Relaxed structures from a DFT study of interstitial H in amorphous Ga-Zn oxide (Ga:Zn = 1:1)

They can include metastable forms and reference structures, such as a clean host or a free molecule. Learned potentials proposed many of the starting structures, and made any amorphous part.

A periodic cell (Ga36HO90Zn36, charge -1), relaxed in r2SCAN:
163
Lattice="12.6629 0 0 0 12.6629 0 0 0 12.6629" pbc="T T T"
Zn 4.122 6.569 0.031
Ga 1.281 5.16 0.138
O 12.005 12.032 0.107
O 0.92 6.968 0.21
O 6.441 1.558 0.415
Ga 0.581 10.674 0.353
Zn 7.827 12.602 0.4
Zn 2.312 0.516 0.453
O 3.442 2.079 0.527
Ga 3.628 9.974 0.467
O 2.309 11.226 0.56
Ga 12.297 7.899 1.122
O 11.892 1.961 1.226
O 8.027 3.652 1.196
O 8.846 6.357 1.384
Ga 11.116 0.291 1.505
O 0.431 4.207 1.5
Ga 6.975 6.427 1.492
Ga 7.732 9.611 1.539
Ga 9.533 4.561 1.588
O 6.969 11.251 1.609
O 9.302 0.35 1.688
O 0.424 9.466 1.727
O 4.223 6.562 2.038
O 6.607 8.199 2.068
O 1.385 0.661 2.177
Zn 6.795 2.582 2.168
O 3.768 9.372 2.158
Ga 3.762 2.285 2.338
Ga 0.651 2.436 2.436
O 5.088 3.508 2.39
O 11.568 6.943 2.456
O 9.379 9.339 2.461
O 4.246 0.526 2.816
Ga 4.912 8.106 2.816
Zn 9.778 7.426 2.978
Zn 1.893 9.348 3.01
Zn 6.012 12.245 3.024
O 10.527 4.251 3.05
Ga 4.662 5.116 3.135
Zn 12.252 5.211 3.063
O 6.5 5.62 3.1
O 11.367 12.07 3.139
O 2.328 3.052 3.151
Ga 2.57 12.654 3.418
O 7.105 1.222 3.535
Ga 10.253 10.59 3.549
Zn 8.925 0.459 3.597
O 2.501 10.896 3.996
O 12.522 2.357 4.142
O 8.911 6.502 4.367
O 1.395 8.068 4.38
O 5.976 11.032 4.531
O 8.866 11.366 4.519
Ga 7.596 5.303 4.58
O 4.866 8.327 4.628
Zn 11.967 0.598 4.73
Zn 10.158 3.246 4.68
O 8.093 3.556 4.744
O 3.805 5.354 4.708
O 0.648 5.142 4.833
O 11.329 9.798 4.786
Zn 4.272 10.303 4.872
Zn 1.477 3.163 4.952
O 2.32 0.681 5.105
O 10.065 1.285 5.144
Zn 2.265 6.447 5.079
Ga 6.949 2.157 5.18
Ga 12.495 8.453 5.223
O 5.238 2.66 5.405
O 11.265 7.136 5.502
Ga 7.497 10.599 5.502
O 7.766 8.747 5.748
Ga 6.169 7.77 5.846
Zn 1.786 11.532 5.789
Zn 3.849 1.443 5.95
O 6.613 5.976 6.018
Zn 9.326 7.497 5.951
Ga 12.023 5.568 6.09
Zn 4.385 4.271 6.2
O 0.033 12.165 6.245
O 10.767 4.249 6.298
O 7.562 0.94 6.455
O 2.633 3.151 6.484
O 3.239 10.457 6.546
Zn 11.427 10.675 6.574
Ga 9.384 0.622 6.757
O 2.515 7.011 6.991
O 12.648 9.122 7.02
O 4.606 0.161 7.151
Zn 3.354 8.683 7.345
O 7.136 11.039 7.262
O 9.966 11.615 7.304
O 5.374 8.258 7.439
Ga 6.351 0.018 7.71
O 9.369 6.591 7.736
O 8.241 3.839 7.831
Ga 9.788 4.753 7.764
Zn 6.805 5.089 7.84
O 12.321 6.062 7.86
Zn 0.517 0.219 8.016
O 5.039 4.31 7.988
Ga 1.893 3.048 8.139
Ga 3.735 11.382 8.136
O 0.298 2.18 8.196
Ga 12.462 7.863 8.333
O 9.706 1.321 8.513
Zn 6.58 9.603 8.504
Ga 2.336 6.359 8.671
O 2.325 12.44 8.724
Zn 5.289 6.961 8.941
Zn 5.142 2.673 8.982
O 1.753 4.649 9.044
O 6.51 1.324 9.056
Zn 8.123 2.373 9.11
O 3.163 9.691 9.055
O 5.386 11.308 9.12
Zn 11.299 2.25 9.195
Zn 10.22 11.935 9.186
Ga 9.374 7.564 9.288
O 3.157 2.474 9.391
O 10.692 4.299 9.409
O 11.074 8.388 9.457
O 8.168 8.884 9.538
O 12.082 12.357 9.514
Zn 12.579 5.012 9.631
O 6.882 6.084 9.601
O 1.068 7.379 9.606
O 3.741 6.33 9.831
Ga 2.78 0.833 10.137
O 5.693 8.565 10.105
Zn 3.403 4.434 10.5
Ga 4.119 9.281 10.522
O 8.138 3.626 10.795
O 10.143 10.821 10.756
Ga 5.625 11.914 10.845
Ga 9.622 4.703 10.911
O 9.329 6.521 10.865
O 5.144 3.474 10.963
Zn 6.526 4.812 11.018
Ga 11.36 9.491 10.969
Zn 8.335 10.22 11.003
O 4.405 0.623 11.055
O 11.453 1.953 11.132
Zn 7.025 7.63 11.1
Ga 12.358 0.349 11.178
Zn 1.475 8.066 11.344
O 7.345 11.809 11.32
O 1.473 0.78 11.398
O 0.475 9.788 11.383
O 0.255 4.374 11.458
O 4.677 10.588 11.775
H 8.966 1.092 11.904
O 3.324 8.398 12.034
Ga 4.951 2.068 12.152
O 3.014 5.066 12.303
Zn 8.231 2.402 12.367
Ga 11.869 3.192 12.47
O 6.191 6.268 12.469
O 11.066 8.463 12.51
O 8.023 8.876 12.467
O 10.385 4.34 12.575
Zn 9.453 7.508 12.578

A periodic cell (Ga36HO90Zn36, charge -1), relaxed in HSE06:
163
Lattice="12.6629 0 0 0 12.6629 0 0 0 12.6629" pbc="T T T"
Zn 4.118 6.564 0.041
Ga 1.274 5.162 0.137
O 12.009 12.033 0.108
O 0.914 6.966 0.208
Ga 0.576 10.67 0.349
Zn 2.323 0.508 0.448
O 6.445 1.564 0.407
Zn 7.821 12.598 0.401
O 3.46 2.07 0.52
Ga 3.617 9.966 0.461
O 2.303 11.215 0.551
Ga 12.296 7.898 1.118
O 11.902 1.953 1.226
O 8.036 3.645 1.207
O 8.841 6.351 1.386
Ga 11.114 0.29 1.502
O 0.43 4.197 1.492
Ga 6.974 6.429 1.494
Ga 7.736 9.605 1.544
Ga 9.531 4.56 1.591
O 6.979 11.242 1.617
O 9.307 0.351 1.684
O 0.425 9.462 1.717
O 4.233 6.561 2.043
O 6.607 8.197 2.068
O 3.763 9.355 2.145
O 1.405 0.66 2.171
Zn 6.786 2.584 2.162
Ga 3.762 2.284 2.327
Ga 0.657 2.423 2.435
O 5.081 3.509 2.401
O 11.568 6.938 2.444
O 9.379 9.339 2.466
O 4.25 0.529 2.803
Ga 4.915 8.108 2.812
Zn 9.783 7.42 2.977
Zn 1.887 9.347 3.012
Zn 6.019 12.245 3.029
O 2.33 3.049 3.135
O 10.52 4.251 3.053
Ga 4.663 5.117 3.138
Zn 12.248 5.203 3.054
O 6.499 5.617 3.096
O 11.355 12.07 3.136
Ga 2.584 12.651 3.41
O 7.113 1.228 3.537
Zn 8.928 0.454 3.594
Ga 10.252 10.589 3.551
O 2.514 10.896 3.985
O 12.542 2.348 4.136
O 8.9 6.512 4.368
O 1.382 8.073 4.387
O 5.977 11.043 4.544
O 8.864 11.361 4.517
Ga 7.588 5.315 4.578
O 4.88 8.333 4.62
Zn 11.962 0.603 4.731
Zn 10.132 3.263 4.695
O 3.802 5.354 4.705
O 8.078 3.57 4.756
O 0.64 5.148 4.837
O 11.336 9.804 4.78
Zn 1.485 3.178 4.938
Zn 4.276 10.301 4.876
O 2.341 0.672 5.091
O 10.063 1.292 5.147
Zn 2.259 6.45 5.087
Ga 6.951 2.156 5.177
Ga 12.486 8.455 5.231
O 5.244 2.65 5.407
O 11.258 7.141 5.5
Ga 7.497 10.605 5.507
O 7.757 8.757 5.76
Zn 1.8 11.538 5.776
Ga 6.167 7.779 5.851
Zn 3.855 1.435 5.953
O 6.619 5.991 6.016
Zn 9.313 7.491 5.96
Ga 12.016 5.577 6.088
Zn 4.381 4.254 6.194
O 0.048 12.168 6.246
O 10.764 4.264 6.303
O 7.569 0.946 6.453
O 2.628 3.142 6.485
O 3.244 10.462 6.55
Zn 11.436 10.688 6.562
Ga 9.387 0.626 6.758
O 2.509 7.019 6.996
O 12.629 9.114 7.024
O 4.611 0.159 7.16
O 7.14 11.05 7.265
O 9.977 11.626 7.301
O 5.371 8.259 7.441
Zn 3.353 8.689 7.354
Ga 6.354 0.025 7.704
O 9.374 6.593 7.747
O 8.255 3.85 7.843
Ga 9.797 4.76 7.775
Zn 6.811 5.086 7.834
O 12.318 6.068 7.853
Zn 0.523 0.219 8.024
O 5.05 4.306 7.977
Ga 1.892 3.046 8.138
Ga 3.738 11.383 8.138
O 0.303 2.178 8.198
Ga 12.448 7.861 8.335
O 9.711 1.325 8.508
Zn 6.577 9.602 8.502
Ga 2.317 6.355 8.665
O 2.336 12.444 8.727
O 6.513 1.331 9.04
Zn 5.137 2.677 8.985
O 1.741 4.647 9.031
Zn 5.278 6.963 8.95
Zn 8.129 2.372 9.104
O 3.161 9.697 9.061
O 5.382 11.299 9.123
Zn 11.307 2.239 9.203
Zn 10.229 11.942 9.185
Ga 9.366 7.56 9.297
O 3.151 2.477 9.392
O 10.695 4.303 9.415
O 11.066 8.376 9.465
O 8.158 8.874 9.548
O 12.081 12.38 9.526
Zn 12.578 5.016 9.635
O 6.871 6.085 9.598
O 1.057 7.374 9.602
O 3.723 6.322 9.813
Ga 2.786 0.837 10.135
O 5.681 8.565 10.11
Zn 3.401 4.439 10.5
Ga 4.118 9.292 10.522
O 10.144 10.806 10.742
O 8.145 3.629 10.798
Ga 5.622 11.903 10.843
Ga 9.628 4.699 10.915
O 9.324 6.511 10.865
O 4.415 0.624 11.043
O 5.143 3.475 10.964
Zn 6.532 4.812 11.016
Ga 11.353 9.481 10.972
Zn 8.338 10.215 11.013
O 11.47 1.96 11.143
Zn 7.015 7.631 11.098
Ga 12.368 0.359 11.189
Zn 1.47 8.064 11.34
O 7.334 11.797 11.324
O 1.484 0.771 11.395
O 0.461 9.781 11.387
O 0.246 4.383 11.466
O 4.666 10.591 11.777
H 8.975 1.085 11.905
O 3.32 8.402 12.024
Ga 4.96 2.064 12.142
O 3.003 5.072 12.302
Zn 8.235 2.407 12.367
Ga 11.873 3.197 12.483
O 6.193 6.268 12.475
O 11.064 8.454 12.509
O 8.024 8.871 12.474
O 10.382 4.332 12.58
Zn 9.45 7.5 12.576

A periodic cell (Ga36HO90Zn36, charge +1), relaxed in r2SCAN:
163
Lattice="12.6629 0 0 0 12.6629 0 0 0 12.6629" pbc="T T T"
O 12.042 12.063 0.046
Zn 4.148 6.534 0.071
Ga 1.278 5.201 0.169
O 0.911 6.988 0.303
Ga 0.607 10.7 0.29
Zn 7.662 12.441 0.297
Zn 2.367 0.49 0.427
O 9.279 0.849 0.434
O 6.552 1.536 0.356
Ga 3.68 9.927 0.359
O 2.366 11.201 0.351
O 3.537 2.038 0.502
Ga 10.882 0.402 1.152
O 11.902 1.958 1.24
Ga 12.263 7.943 1.171
O 7.992 3.74 1.253
O 8.844 6.373 1.399
O 0.432 4.177 1.471
Ga 6.972 6.388 1.489
Ga 7.712 9.537 1.519
Ga 9.536 4.594 1.612
O 0.397 9.537 1.697
O 7.221 11.27 1.745
O 4.186 6.512 2.045
O 6.55 8.166 2.036
O 3.714 9.304 2.08
O 1.45 0.609 2.163
Zn 6.86 2.534 2.175
Ga 3.819 2.251 2.31
Ga 0.67 2.35 2.443
O 5.158 3.45 2.446
O 11.578 6.955 2.499
O 9.328 9.223 2.479
O 10.515 12.227 2.745
Ga 4.864 8.082 2.805
O 4.336 0.522 2.856
Zn 1.897 9.368 2.948
Zn 12.264 5.194 3.019
Zn 9.772 7.362 3.016
O 2.364 3.035 3.069
O 10.542 4.24 3.052
Ga 4.669 5.073 3.121
O 6.482 5.635 3.12
Zn 6.11 12.235 3.069
Ga 2.641 12.651 3.423
O 7.307 1.184 3.538
Ga 10.139 10.538 3.485
Zn 9.09 0.42 3.845
O 2.542 10.891 3.972
O 12.615 2.481 4.174
O 8.935 6.429 4.414
O 1.404 8.13 4.364
O 6.004 11.006 4.546
Ga 7.578 5.28 4.572
O 4.844 8.293 4.639
O 11.497 10.006 4.607
Zn 10.145 3.304 4.708
O 3.751 5.286 4.666
O 8.906 11.287 4.662
O 8.107 3.548 4.793
O 0.663 5.232 4.772
Zn 4.287 10.301 4.832
Zn 1.625 3.397 4.858
Zn 2.285 6.508 4.995
O 2.326 0.675 5.101
Zn 12.234 1.008 5.241
Ga 6.995 2.12 5.194
Ga 12.486 8.546 5.157
O 10.208 1.345 5.312
O 5.293 2.622 5.496
O 11.243 7.245 5.497
Ga 7.49 10.566 5.566
O 7.737 8.707 5.798
Zn 1.817 11.513 5.769
Ga 6.146 7.745 5.87
Zn 3.854 1.414 5.969
Ga 12.04 5.663 6.027
O 6.584 5.936 6.019
Zn 9.296 7.478 5.971
Zn 4.418 4.274 6.166
O 10.838 4.303 6.282
O 0.098 12.197 6.323
O 7.603 0.893 6.456
O 2.669 3.181 6.476
O 3.266 10.432 6.517
Zn 11.4 10.748 6.471
Ga 9.41 0.63 6.854
O 2.574 6.933 6.929
O 12.609 9.179 6.979
O 4.586 0.115 7.171
Zn 3.347 8.638 7.212
O 7.118 11.02 7.31
O 9.995 11.618 7.351
O 5.384 8.135 7.536
Ga 6.334 0.01 7.716
O 9.354 6.544 7.743
Ga 9.883 4.733 7.774
Zn 6.99 5.033 7.768
O 12.439 6.108 7.797
O 8.356 3.775 7.867
O 5.06 4.477 7.98
Zn 0.574 0.164 8.112
O 0.3 2.163 8.143
Ga 1.877 3.056 8.102
Ga 3.739 11.293 8.149
Ga 12.402 7.925 8.295
Zn 6.519 9.567 8.511
O 9.722 1.304 8.607
Ga 2.181 6.382 8.601
Zn 5.175 6.436 8.594
O 2.348 12.347 8.784
O 6.466 1.395 8.981
Zn 5.135 2.76 8.952
O 3.126 9.566 8.96
O 1.828 4.646 9.094
O 5.357 11.215 9.134
Zn 11.34 2.245 9.224
Zn 8.129 2.321 9.156
Zn 10.23 11.921 9.238
Ga 9.342 7.544 9.278
O 3.153 2.449 9.359
O 10.756 4.336 9.427
O 11.012 8.385 9.436
O 6.773 5.994 9.613
O 0.956 7.359 9.636
O 8.037 8.775 9.553
O 12.078 12.405 9.558
Zn 12.605 5.098 9.671
O 3.652 6.715 9.706
Ga 2.827 0.789 10.133
Ga 3.834 8.502 10.205
O 5.625 8.743 10.528
Zn 3.191 4.13 10.624
O 10.096 10.775 10.758
O 5.107 3.425 10.943
O 8.205 3.507 10.865
Ga 9.648 4.677 10.92
O 9.246 6.48 10.851
Ga 5.585 11.757 10.873
Zn 7.027 7.466 10.985
Ga 11.32 9.473 10.977
Zn 8.293 10.183 10.988
O 4.422 0.524 11.061
Zn 6.541 4.709 11.075
O 7.377 11.864 11.131
Ga 12.417 0.432 11.185
O 11.458 2.012 11.17
H 5.556 9.432 11.307
O 0.432 9.783 11.342
O 1.517 0.906 11.39
Zn 1.333 8.05 11.409
O 0.289 4.415 11.463
O 3.258 8.351 11.993
Ga 5.035 1.976 12.111
O 2.99 5.106 12.231
O 5.146 10.518 12.172
O 8 8.857 12.444
Zn 8.377 2.414 12.49
Ga 11.917 3.245 12.525
O 6.185 6.188 12.47
O 11.062 8.403 12.49
O 10.387 4.343 12.598
Zn 9.422 7.5 12.568

A periodic cell (Ga36HO90Zn36, charge +1), relaxed in HSE06:
163
Lattice="12.6629 0 0 0 12.6629 0 0 0 12.6629" pbc="T T T"
O 12.047 12.065 0.048
Zn 4.146 6.523 0.076
Ga 1.271 5.202 0.171
O 6.556 1.54 0.35
O 0.904 6.984 0.3
Ga 0.6 10.694 0.29
Zn 7.661 12.443 0.294
Zn 2.378 0.479 0.423
O 9.29 0.836 0.413
Ga 3.666 9.917 0.356
O 2.356 11.189 0.352
O 3.553 2.026 0.491
Ga 10.883 0.4 1.149
O 11.906 1.952 1.242
Ga 12.262 7.94 1.167
O 8.012 3.719 1.265
O 8.837 6.363 1.399
O 0.43 4.172 1.466
Ga 6.969 6.396 1.49
Ga 7.715 9.536 1.522
Ga 9.537 4.592 1.614
O 0.395 9.53 1.69
O 7.214 11.263 1.737
O 4.201 6.512 2.047
O 6.551 8.168 2.037
O 3.706 9.288 2.071
O 1.468 0.612 2.157
Zn 6.846 2.538 2.171
Ga 3.815 2.252 2.296
Ga 0.674 2.338 2.444
O 5.147 3.452 2.449
O 11.574 6.948 2.486
O 9.326 9.228 2.484
O 10.507 12.224 2.738
O 4.338 0.526 2.84
Ga 4.867 8.085 2.8
Zn 12.26 5.189 3.017
Zn 9.773 7.36 3.01
Zn 1.89 9.368 2.953
O 2.364 3.033 3.054
O 10.535 4.243 3.059
Ga 4.671 5.074 3.123
O 6.484 5.627 3.113
Zn 6.116 12.235 3.071
Ga 2.653 12.649 3.415
O 7.311 1.192 3.541
Ga 10.137 10.54 3.485
Zn 9.091 0.416 3.854
O 2.553 10.894 3.963
O 12.634 2.466 4.171
O 8.922 6.446 4.412
O 1.389 8.132 4.37
Ga 7.573 5.293 4.57
O 4.86 8.301 4.629
O 11.491 10.005 4.606
O 6.004 11.02 4.557
Zn 10.121 3.325 4.723
O 3.752 5.292 4.663
O 8.903 11.284 4.658
Zn 1.629 3.395 4.848
O 8.092 3.563 4.802
O 0.656 5.231 4.777
Zn 4.291 10.298 4.836
Zn 2.273 6.506 5.007
O 2.349 0.669 5.088
Zn 12.214 1.009 5.244
Ga 6.997 2.123 5.191
Ga 12.475 8.547 5.163
O 10.202 1.353 5.318
O 5.299 2.617 5.496
O 11.24 7.244 5.496
Ga 7.488 10.575 5.568
O 7.73 8.72 5.812
Zn 1.832 11.523 5.758
Ga 6.147 7.754 5.871
Zn 3.865 1.406 5.969
Ga 12.036 5.668 6.027
O 6.594 5.954 6.018
Zn 9.286 7.474 5.978
Zn 4.411 4.26 6.159
O 10.834 4.316 6.29
O 0.114 12.203 6.324
O 7.609 0.904 6.454
O 2.664 3.177 6.478
O 3.271 10.437 6.521
Zn 11.414 10.759 6.467
Ga 9.41 0.635 6.859
O 2.562 6.944 6.937
O 12.59 9.169 6.984
O 4.592 0.115 7.181
Zn 3.35 8.643 7.227
O 7.127 11.037 7.31
O 10.008 11.631 7.347
O 5.383 8.138 7.532
Ga 6.338 0.02 7.711
Ga 9.891 4.742 7.786
Zn 6.995 5.035 7.764
O 12.439 6.111 7.792
O 9.361 6.548 7.752
O 8.367 3.791 7.878
O 5.069 4.48 7.968
Zn 0.582 0.169 8.118
O 0.31 2.167 8.149
Ga 1.88 3.06 8.103
Ga 3.743 11.294 8.15
Ga 12.391 7.918 8.296
Zn 6.527 9.572 8.497
O 9.725 1.31 8.603
Ga 2.17 6.385 8.601
Zn 5.164 6.432 8.591
O 2.36 12.352 8.783
O 6.472 1.407 8.964
Zn 5.132 2.766 8.955
O 3.128 9.572 8.968
O 1.827 4.649 9.09
O 5.356 11.205 9.132
Zn 11.349 2.231 9.233
Zn 8.136 2.329 9.151
Zn 10.242 11.924 9.235
Ga 9.336 7.54 9.287
O 3.148 2.451 9.363
O 10.759 4.344 9.435
O 11.007 8.369 9.444
O 6.761 5.992 9.609
O 0.945 7.354 9.633
O 8.031 8.768 9.554
O 12.076 12.435 9.565
Zn 12.608 5.102 9.678
O 3.642 6.727 9.694
Ga 2.836 0.79 10.13
Ga 3.836 8.505 10.204
O 5.619 8.74 10.543
Zn 3.185 4.122 10.634
O 10.097 10.756 10.739
O 5.108 3.423 10.944
O 8.213 3.509 10.871
Ga 9.652 4.674 10.925
O 9.238 6.473 10.852
Ga 5.578 11.741 10.869
O 4.433 0.522 11.046
Zn 7.017 7.463 10.979
Ga 11.313 9.459 10.979
Zn 8.295 10.175 10.993
Zn 6.546 4.707 11.073
O 7.362 11.844 11.139
Ga 12.429 0.438 11.195
O 11.482 2.019 11.181
H 5.544 9.425 11.313
O 0.417 9.776 11.348
O 1.531 0.891 11.386
Zn 1.327 8.048 11.406
O 0.284 4.419 11.471
O 3.249 8.35 11.983
Ga 5.044 1.968 12.1
O 2.98 5.105 12.234
O 5.119 10.514 12.164
Zn 8.385 2.411 12.497
Ga 11.921 3.249 12.537
O 6.187 6.184 12.476
O 11.06 8.393 12.49
O 8.005 8.854 12.453
O 10.387 4.339 12.602
Zn 9.418 7.493 12.568

A periodic cell (Ga36HO90Zn36, charge +1), relaxed in r2SCAN:
163
Lattice="12.6629 0 0 0 12.6629 0 0 0 12.6629" pbc="T T T"
Zn 4.13 6.496 0.008
Ga 1.28 5.204 0.087
O 12.01 12.067 0.063
O 0.981 7.016 0.208
Ga 0.557 10.69 0.321
Zn 7.709 12.566 0.294
O 6.541 1.568 0.407
Ga 3.575 9.92 0.443
Zn 2.305 0.503 0.475
O 9.255 0.957 0.544
O 2.303 11.216 0.503
O 3.516 2.002 0.553
H 6.193 10.876 0.895
Ga 12.32 7.917 1.095
Ga 10.887 0.429 1.169
O 11.886 1.98 1.244
O 7.905 3.872 1.308
O 0.421 4.187 1.418
O 8.871 6.381 1.391
Ga 6.992 6.22 1.473
Ga 7.797 9.322 1.48
O 6.964 11.047 1.468
Ga 9.546 4.604 1.623
O 0.393 9.509 1.716
O 4.147 6.494 2.02
O 6.56 8.06 1.974
O 3.78 9.35 2.143
O 1.386 0.641 2.208
Zn 6.831 2.585 2.223
Ga 3.757 2.288 2.348
O 5.111 3.469 2.432
O 11.6 6.918 2.402
Ga 0.625 2.395 2.463
O 9.341 9.208 2.484
O 10.457 12.213 2.718
Ga 4.887 8.024 2.768
O 4.237 0.555 2.923
O 10.57 4.238 3.037
Zn 12.302 5.204 3.003
Zn 9.843 7.312 3.037
Zn 1.89 9.366 2.964
O 2.309 3.078 3.096
Ga 4.616 5.083 3.14
O 6.439 5.627 3.149
Zn 5.927 12.445 3.428
O 7.294 1.179 3.545
Ga 10.145 10.537 3.49
Ga 2.541 12.648 3.473
Zn 9.105 0.434 3.89
O 2.509 10.882 4.004
O 12.569 2.518 4.205
O 8.909 6.413 4.388
O 1.4 8.124 4.359
O 5.957 10.938 4.522
Ga 7.562 5.256 4.585
O 4.831 8.246 4.591
O 11.497 10.029 4.602
O 8.833 11.265 4.589
Zn 10.208 3.277 4.686
O 8.127 3.524 4.736
O 3.72 5.27 4.705
O 0.639 5.272 4.789
Zn 1.596 3.474 4.884
Zn 4.232 10.191 4.855
Zn 2.299 6.544 5.068
Ga 12.483 8.555 5.143
O 2.243 0.652 5.155
Ga 7 2.159 5.236
Zn 12.33 1.04 5.311
O 10.227 1.323 5.32
O 5.263 2.586 5.379
O 11.207 7.265 5.391
Ga 7.466 10.507 5.538
O 7.702 8.664 5.742
Ga 6.107 7.684 5.838
Zn 1.788 11.46 5.817
Zn 3.8 1.434 5.979
Ga 11.979 5.696 6.019
O 6.558 5.893 6.019
Zn 9.267 7.458 5.956
Zn 4.43 4.239 6.191
O 10.793 4.317 6.255
O 0.079 12.172 6.356
O 7.609 0.896 6.455
O 2.655 3.137 6.462
Zn 11.388 10.734 6.491
O 3.25 10.414 6.564
Ga 9.425 0.633 6.865
O 12.613 9.19 6.95
O 2.505 7.024 6.982
O 4.615 0.128 7.13
O 7.115 10.984 7.272
O 9.963 11.6 7.343
O 5.359 8.184 7.447
Zn 3.362 8.661 7.414
Ga 9.8 4.73 7.733
O 9.337 6.554 7.717
Ga 6.358 12.636 7.694
O 8.27 3.778 7.825
Zn 6.838 5.04 7.845
O 12.267 6.159 7.789
O 5.077 4.252 7.974
Zn 0.585 0.136 8.138
O 0.281 2.109 8.097
Ga 1.858 3.029 8.095
Ga 3.746 11.354 8.14
Ga 12.477 7.937 8.283
Zn 6.583 9.515 8.485
O 9.727 1.292 8.61
Ga 2.314 6.321 8.639
O 2.385 12.428 8.787
Zn 5.151 2.625 8.969
O 1.659 4.633 8.959
Zn 5.283 6.874 8.951
O 6.513 1.263 9.051
Zn 8.117 2.328 9.123
O 3.174 9.681 9.107
O 5.382 11.241 9.115
Zn 11.345 2.265 9.202
Zn 10.244 11.901 9.226
Ga 9.413 7.536 9.26
O 3.14 2.5 9.376
O 10.711 4.275 9.363
O 11.082 8.407 9.429
O 8.178 8.829 9.499
Zn 12.543 5.121 9.588
O 6.892 5.999 9.617
O 1.057 7.375 9.563
O 12.1 12.322 9.572
O 3.718 6.241 9.796
O 5.714 8.49 10.101
Ga 2.814 0.865 10.165
Zn 3.402 4.368 10.468
Ga 4.186 9.273 10.54
O 8.203 3.484 10.847
O 9.373 6.451 10.818
O 10.122 10.804 10.79
Ga 5.617 11.891 10.797
O 5.166 3.406 10.949
Ga 9.658 4.637 10.876
Zn 8.329 10.159 10.944
Zn 6.553 4.718 11.022
Ga 11.358 9.488 10.958
O 4.433 0.602 11.068
Zn 7.042 7.52 11.077
Ga 12.404 0.406 11.178
O 11.477 1.999 11.156
Zn 1.486 8.08 11.29
O 7.349 11.784 11.256
O 1.503 0.862 11.419
O 0.163 4.506 11.433
O 0.471 9.788 11.364
O 4.809 10.542 11.879
O 3.341 8.373 12.001
Ga 5.008 2.038 12.165
O 3.007 5.007 12.265
O 8.053 8.778 12.385
Zn 8.353 2.529 12.539
Ga 11.912 3.257 12.508
O 6.193 6.155 12.454
Zn 9.514 7.412 12.524
O 11.07 8.45 12.492
O 10.298 4.233 12.592
